Relaxed structures: amorphous As26Se43S31

A learned potential made each cell by melting and quenching, and DFT then relaxed it at 0 K.

A cell of the glass, with its volume free (26 As, 31 S and 43 Se atoms), relaxed in r2SCAN+rVV10:
100
Lattice="14.1604 0 0 0 14.1604 0 0 0 14.1604" pbc="T T T"
S 5.324 8.16 0.046
As 11.354 1 0.116
S 6.068 0.989 0.28
S 0.775 11.693 0.32
S 8.413 3.507 0.49
S 12.454 4.006 1.059
S 1.138 2.496 1.378
As 6.873 7.6 1.609
Se 12.373 8.273 2.085
S 6.972 11.139 2.25
Se 12.297 0.554 2.281
S 0.45 11.551 2.349
S 8.961 11.642 2.458
As 13.425 2.697 2.649
As 10.062 7.879 2.661
S 5.509 6.169 2.759
Se 9.917 5.495 3.038
S 6.578 9.347 3.124
S 4.167 12.713 3.196
S 3.614 0.47 3.406
Se 1.38 8.255 3.448
S 1.794 10.447 3.431
Se 1.503 0.29 4.132
S 7.51 2.755 4.241
Se 11.52 11.427 4.21
As 13.272 8.389 4.32
As 7.092 0.517 4.455
Se 4.019 3.597 4.659
As 4.981 7.237 4.702
As 9.17 11.802 4.749
Se 13.194 6.055 4.961
S 10.284 8.179 4.986
Se 5.383 11.947 4.954
Se 9.325 0.004 5.197
As 10.72 5.983 5.273
Se 3.311 5.657 5.469
Se 12.819 12.849 5.501
As 6.108 3.265 5.944
Se 6.939 6.284 5.868
S 12.565 2.725 6.203
Se 0.604 3.121 6.165
Se 1.497 0.957 6.391
Se 5.827 0.876 6.488
Se 2.877 10.292 6.838
S 4.099 12.112 6.763
Se 13.425 11.704 7.47
S 4.325 8.733 7.563
Se 11.961 7.462 7.748
Se 10.148 10.479 7.708
Se 7.861 9.458 7.755
Se 11.703 3.768 7.92
Se 5.969 5.848 8.007
As 7.41 12.514 8.217
Se 1.013 8.247 8.45
As 13.859 6.187 8.575
Se 8.194 3.077 8.669
S 9.656 12.381 8.692
As 3.149 7.247 8.848
Se 12.818 13.641 8.862
Se 1.111 1.852 9.45
As 7.913 5.344 9.412
S 6.983 10.588 9.375
Se 6.974 0.083 9.844
Se 11.797 2.416 9.857
Se 3.43 13.461 10.007
As 11.25 7.577 10.062
As 3.057 2.962 10.333
Se 12.154 9.812 10.395
As 9.436 2.364 10.626
S 12.97 6.272 10.691
Se 1.846 4.98 10.845
S 6.141 5.027 10.939
S 12.642 13.022 10.896
Se 3.838 8.041 11.125
Se 1.317 11.095 11.067
As 3.665 11.346 11.115
As 1.586 0.266 11.27
S 7.834 7.913 11.489
Se 10.037 4.498 11.627
Se 6.221 2.948 11.659
S 6.958 13.013 11.748
Se 10.479 12.8 11.793
As 0.759 8.873 11.919
S 2.76 1.924 12.349
As 3.47 5.984 12.345
S 12.817 9.573 12.492
As 9.679 8.623 12.576
As 6.531 9.375 12.72
Se 13.236 1.449 12.819
As 8.446 5.323 13.275
S 4.055 11.82 13.366
Se 7.785 14.145 13.404
As 0.001 3.456 13.803
S 11.297 12.91 13.818
Se 1.741 6.524 13.994
Se 10.333 6.672 14
S 8.376 9.864 13.966
As 6.224 3.214 14.123
Se 1.707 8.869 14.123
Se 2.473 13.118 14.099

A cell of the glass, with its volume free (26 As, 31 S and 43 Se atoms), relaxed in r2SCAN+rVV10:
100
Lattice="14.1759 0 0 0 14.1759 0 0 0 14.1759" pbc="T T T"
Se 12.491 4.149 0.046
Se 10.971 11.147 0.445
S 1.727 2.587 0.68
As 3.038 4.409 0.707
S 3.901 7.653 1.103
Se 6.357 0.791 1.153
Se 10.088 1.567 1.253
As 0.828 12.221 1.329
S 1.294 5.698 1.456
Se 10.706 7.499 1.556
As 0.066 3.821 1.744
Se 6.134 10.224 1.803
S 2.853 11.607 2.161
As 7.98 2.173 2.295
As 9.704 12.124 2.292
As 10.348 5.283 2.513
S 4.032 3.854 2.729
Se 5.842 5.113 2.784
As 4.677 7.209 3.203
Se 6.76 8.452 3.188
Se 11.601 13.092 3.403
Se 12.596 5.506 3.528
As 10.739 1.162 3.554
As 2.154 9.949 3.588
S 9.576 10.259 3.595
As 3.311 0.588 3.914
Se 13.125 8.553 3.971
S 5.004 13.214 3.987
S 8.526 0.878 4.088
Se 14.083 10.693 4.12
S 1.23 13.696 4.214
Se 9.041 6.271 4.278
Se 12.795 3.696 5.113
S 1.27 6.216 5.243
Se 8.5 11.136 5.317
As 5.2 10.631 5.615
As 7.032 3.501 5.675
As 0.972 4.043 5.714
Se 9.306 4.417 5.691
As 5.779 0.079 5.838
Se 2.797 10.586 5.832
Se 0.189 0.414 5.916
S 3.804 1.234 6.015
As 13.934 7.694 6.125
S 5.954 5.28 6.568
Se 10.635 0.283 6.848
Se 12.06 6.382 6.836
As 10.323 10.777 6.894
Se 5.882 8.823 7.073
Se 5.737 12.282 7.316
S 14.074 12.846 7.363
S 9.663 8.71 7.645
S 7.405 2.633 7.752
Se 0.772 4.015 8.15
Se 8.816 13.762 8.114
S 3.017 4.017 8.202
As 12.325 1.335 8.261
S 11.391 7.884 8.34
Se 2.978 12.681 8.449
Se 11.629 3.588 8.677
As 6.515 4.54 8.662
S 9.402 11.717 8.74
Se 1.026 7.312 8.867
As 4.363 9.185 8.874
S 8.548 5.5 9.14
S 0.841 13.281 9.068
S 3.571 2.38 9.278
S 4.571 6.961 9.373
Se 0.66 9.317 9.843
Se 11.689 0.253 10.313
Se 5.904 10.173 10.449
Se 3.991 13.444 10.389
Se 8.134 7.1 10.61
Se 10.492 3.463 10.739
Se 12.984 6.071 11.139
S 12.539 11.371 11.15
As 3.936 3.588 11.198
Se 12.756 9.131 11.17
Se 1.484 6.443 11.261
S 3.938 6.955 11.282
Se 1.568 4.101 11.627
As 4.211 11.371 11.675
Se 7.242 13.163 11.71
Se 12.064 2.057 11.768
As 0.424 11.697 12.009
S 7.649 2.637 12.443
As 6.99 5.946 12.398
Se 4.204 1.669 12.632
S 0.276 13.819 12.822
S 8.992 13.016 12.921
S 5.569 12.438 13.124
S 9.33 10.938 13.188
Se 8.688 4.412 13.294
As 12.936 6.415 13.471
S 10.744 7.074 13.577
As 5.942 2.718 13.941
Se 7.433 7.731 13.916
S 1.949 13.493 13.957
As 5.336 8.935 14.098
Se 0.278 10.36 14.076

A cell of the glass, with its volume free (26 As, 31 S and 43 Se atoms), relaxed in r2SCAN+rVV10:
100
Lattice="14.1537 0 0 0 14.1537 0 0 0 14.1537" pbc="T T T"
Se 2.83 0.323 0.136
S 6.911 5.416 0.08
S 12.61 7.663 0.073
Se 4.226 10.87 0.134
Se 9.572 9.677 0.216
Se 12.311 3.936 0.269
S 1.303 12.953 0.321
As 6.203 9.514 0.446
Se 12.313 11.996 0.519
As 13.494 0.045 0.561
As 3.002 8.812 0.731
S 1.661 5.967 0.772
As 11.219 6.032 0.834
Se 5.289 6.54 1.064
As 3.56 4.8 1.368
Se 8.274 4.715 1.669
As 13.984 3.332 1.88
Se 1.074 9.68 1.873
Se 8.979 13.827 1.892
As 10.612 1.394 2.301
S 10.053 9.759 2.371
As 7.308 2.657 2.474
Se 0.588 5.501 2.638
Se 6.275 9.585 2.917
Se 4.24 0.213 3.114
Se 9.349 7.791 3.1
Se 11.384 6.567 3.18
Se 2.515 11.069 3.176
Se 6.891 11.815 3.3
S 0.825 0.296 3.666
S 12.779 3.187 3.791
Se 11.614 13.912 3.758
Se 9.259 2.665 3.913
Se 5.616 3.558 3.933
As 2.602 1.669 4.11
As 13.278 1.19 4.82
As 5.301 12.904 4.812
S 6.681 5.308 4.922
Se 3.903 7.412 5.006
S 6.679 0.503 5.199
Se 1.501 11.361 5.215
S 4.466 9.43 5.67
S 9.722 10.136 5.706
S 0.218 7.447 5.829
As 7.974 8.666 5.921
Se 12.518 8.678 6.003
As 8.658 13.88 6.025
S 5.258 6 6.147
Se 3.028 1.446 6.488
S 9.003 6.788 6.633
Se 12.381 4.727 6.806
As 1.067 2.818 6.877
As 2.677 9.95 6.93
S 11.334 12.546 6.991
Se 2.084 4.946 7.229
Se 8.962 1.63 7.534
Se 7.662 12.352 7.568
S 0.426 12.878 7.626
As 0.02 6.148 7.687
As 9.681 10.999 7.783
As 11.332 1.491 7.929
Se 3.869 11.76 8.033
Se 7.244 9.195 8.211
Se 12.722 9.503 8.195
As 12.769 11.938 8.614
Se 11.504 3.785 8.781
As 8.075 6.97 8.75
Se 5.654 3.563 8.862
S 0.732 2.056 9.066
S 5.162 1.332 9.26
As 2.015 12.618 9.283
Se 10.31 7.426 9.55
S 3.621 8.199 9.686
S 0.365 3.749 10.139
Se 8.77 4.089 10.14
Se 1.152 10.534 10.193
S 9.891 13.291 10.161
S 6.677 0.615 10.34
Se 11.444 0.78 10.275
S 6.519 4.1 10.759
Se 4.945 6.918 10.896
S 2.15 4.375 10.954
As 3.193 9.813 11.276
Se 6.801 8.134 11.428
S 11.488 10.525 11.489
S 10.136 12.045 11.737
S 9.732 4.758 11.943
As 10.011 7.096 11.868
Se 2.78 1.001 12.013
Se 12.458 7.078 12.104
As 6.115 1.557 12.407
Se 2.001 8.314 12.731
Se 13.269 11.145 12.739
S 13.275 1.144 12.938
As 2.011 3.147 12.867
S 8.223 2.018 13.174
S 4.076 3.825 13.55
As 8.45 13.977 13.673
Se 6.067 13.719 13.86
S 7.825 11.005 14.088

A cell of the glass, with its volume free (26 As, 31 S and 43 Se atoms), relaxed in r2SCAN+rVV10:
100
Lattice="14.1454 0 0 0 14.1454 0 0 0 14.1454" pbc="T T T"
S 0.283 6.444 0.036
Se 2.903 10.78 0.439
Se 9.638 12.132 0.505
S 11.053 5.325 0.629
Se 0.005 0.185 0.725
Se 1.13 4.592 0.961
As 4.509 9.074 0.973
S 12.566 1.689 1.144
As 12.604 6.845 1.394
As 7.218 5.802 1.947
Se 6.368 10.382 1.856
Se 1.836 0.804 2.029
S 0.327 9.423 2.179
S 11.033 1.031 2.332
Se 8.015 3.597 2.332
S 7.412 0.076 2.547
S 5.63 1.089 2.694
Se 4.158 3.825 2.937
Se 9.133 7 2.893
As 1.447 7.596 2.969
Se 3.783 8.354 3.15
Se 5.183 11.668 3.455
S 12.715 12.138 3.498
As 11.183 3.957 3.739
Se 1.799 13.213 3.65
As 6.191 2.956 3.896
Se 13.586 4.209 3.884
S 9.029 11.769 4.101
As 13.77 10.229 4.222
S 11.179 1.733 4.261
As 7.123 12.984 4.399
Se 7.83 8.222 4.462
Se 11.858 8.832 4.57
S 13.963 13.368 4.591
Se 3.32 5.085 4.722
Se 6.239 6.645 5.21
Se 1.259 7.906 5.371
As 13.134 6.98 5.614
As 4.457 10.421 5.7
S 1.501 2.031 5.862
Se 10.37 4.802 5.884
S 9.685 11.572 5.991
As 13.746 3.24 6.149
S 4.493 1.837 6.157
Se 10.75 13.542 6.506
As 2.917 3.567 6.658
S 6.376 10.264 6.758
Se 3.83 12.438 6.837
Se 7.845 1.401 6.915
S 10.846 3.029 7.22
Se 0.524 5.01 7.377
Se 6.85 5.969 7.384
As 13.569 10.879 7.481
As 6.098 12.505 7.649
As 5.829 2.372 7.858
Se 12.754 7.525 7.995
S 11.831 9.524 8.099
S 9.217 2.566 8.277
Se 4.931 6.844 8.599
Se 1.289 9.99 8.66
Se 11.017 12.968 8.763
S 13.187 12.557 8.989
S 5.174 0.544 9.123
Se 13.548 1.616 9.269
As 1.625 0.645 9.413
S 9.251 5.658 9.443
Se 8.289 10.691 9.504
S 2.528 2.707 9.79
Se 9.759 7.728 9.797
Se 6.164 11.711 9.947
Se 5.031 5.052 10.156
As 0.455 3.575 10.253
As 0.065 8.722 10.387
As 7.129 0.402 10.468
Se 1.741 6.99 10.554
As 7.711 8.683 10.748
S 7.222 2.681 10.985
Se 2.821 12.017 10.986
Se 10.331 4.44 11.083
Se 4.325 9.275 11.423
Se 12.239 5.699 11.466
S 11.109 11.568 11.704
Se 1.664 13.988 11.706
Se 10.129 0.785 12.06
S 4.767 5.807 12.202
S 0.218 2.509 12.308
S 0.772 9.651 12.351
As 8.903 11.573 12.385
As 2.437 8.182 12.576
As 4.372 11.338 12.679
Se 6.271 14.109 12.651
S 8.431 9.398 12.818
S 6.429 6.835 12.929
As 10.691 6.775 13.048
As 6.892 2.257 13.181
Se 1.97 3.418 13.282
As 11.351 13.155 13.304
S 7.728 5.561 13.85
Se 9.217 1.996 13.857
S 11.863 8.427 14.129

A cell of the glass, with its volume free (26 As, 31 S and 43 Se atoms), relaxed in r2SCAN+rVV10:
100
Lattice="14.1685 0 0 0 14.1685 0 0 0 14.1685" pbc="T T T"
Se 2.448 4.512 0.227
As 0.113 5.35 0.171
S 11.646 8.629 0.431
As 4.978 13.904 0.475
Se 10.957 4.263 0.655
S 10.954 10.523 0.652
S 0.107 10.838 0.997
Se 5.96 7.774 1.236
S 14.01 1.612 1.278
Se 0.603 7.387 1.391
S 3.403 0.893 1.57
Se 8.239 7.625 1.713
Se 5.331 12.176 2.162
S 6.511 2.436 2.321
As 0.219 13.816 2.347
As 12.423 10.887 2.367
As 8.257 5.384 2.542
S 12.217 13.152 2.525
As 11.341 3.61 3
S 8.74 12.9 3.068
Se 9.53 0.772 3.217
As 4.676 1.432 3.399
As 5.138 8.617 3.379
S 3.542 11.861 3.383
Se 2.962 3.158 3.506
Se 10.438 5.773 3.518
Se 3.472 6.917 3.6
S 7.869 2.119 3.841
Se 13.586 4.158 3.792
S 9.684 10.114 4.21
S 0.643 9.233 4.441
Se 6.807 5.641 4.511
Se 13.105 7.854 4.455
Se 0.336 0.656 4.561
S 6.728 7.784 4.822
S 6.628 11.173 5.098
As 8.789 11.953 5.158
Se 3.564 13.131 5.209
As 2.167 7.834 5.431
Se 2.769 3.981 5.694
As 9.796 8.365 5.69
Se 0.167 12.852 5.787
S 3.592 9.484 5.989
As 11.849 12.777 5.993
Se 12.791 3.971 6.115
Se 5.782 2.699 6.181
As 5.814 12.943 6.219
S 11.382 0.755 6.447
Se 12.08 8.487 6.544
As 1.436 2.342 6.993
As 7.53 1.568 7.423
S 8.985 3.287 7.404
As 0.017 5.64 7.357
S 8.722 9.239 7.541
Se 2.46 10.221 7.736
S 3.062 1.134 8.005
Se 5.877 11.428 8.084
As 4.497 2.946 8.197
S 11.554 12.159 8.195
S 4.381 7.216 8.263
As 12.052 0.698 8.645
Se 1.232 4.058 8.698
Se 12.049 3.187 8.858
As 13.381 10.906 8.97
S 12.846 6.402 9.137
Se 10.18 9.398 9.175
As 3.854 9.158 9.446
Se 6.31 2.02 9.496
As 9.747 2.962 9.52
Se 0.872 12.534 9.614
S 10.023 0.691 9.685
S 5.188 12.543 9.873
Se 4.394 5.833 9.97
S 10.058 7.49 10.322
Se 1.933 8.455 10.698
S 6.936 13.266 10.654
As 6.689 5.744 10.792
Se 12.971 5.065 10.893
S 12.597 10.752 11.101
S 7.908 11.661 11.511
Se 6.745 8.003 11.619
Se 3.806 2.22 11.711
As 0.25 11.89 11.894
As 2.123 3.965 12.111
S 0.26 2.623 12.16
Se 9.037 7.939 12.206
S 14.09 6.466 12.357
Se 3.214 7.754 12.559
Se 13.097 13.77 12.61
Se 4.597 10.784 12.891
Se 5.861 5.117 12.977
Se 3.497 12.816 13.016
Se 10.953 2.542 13.205
Se 5.567 2.798 13.161
Se 8.893 1.449 13.299
As 0.779 0.879 13.498
Se 7.889 12.103 13.686
Se 9.767 13.439 13.904
As 13.865 8.965 13.968
S 3.199 9.407 14.001
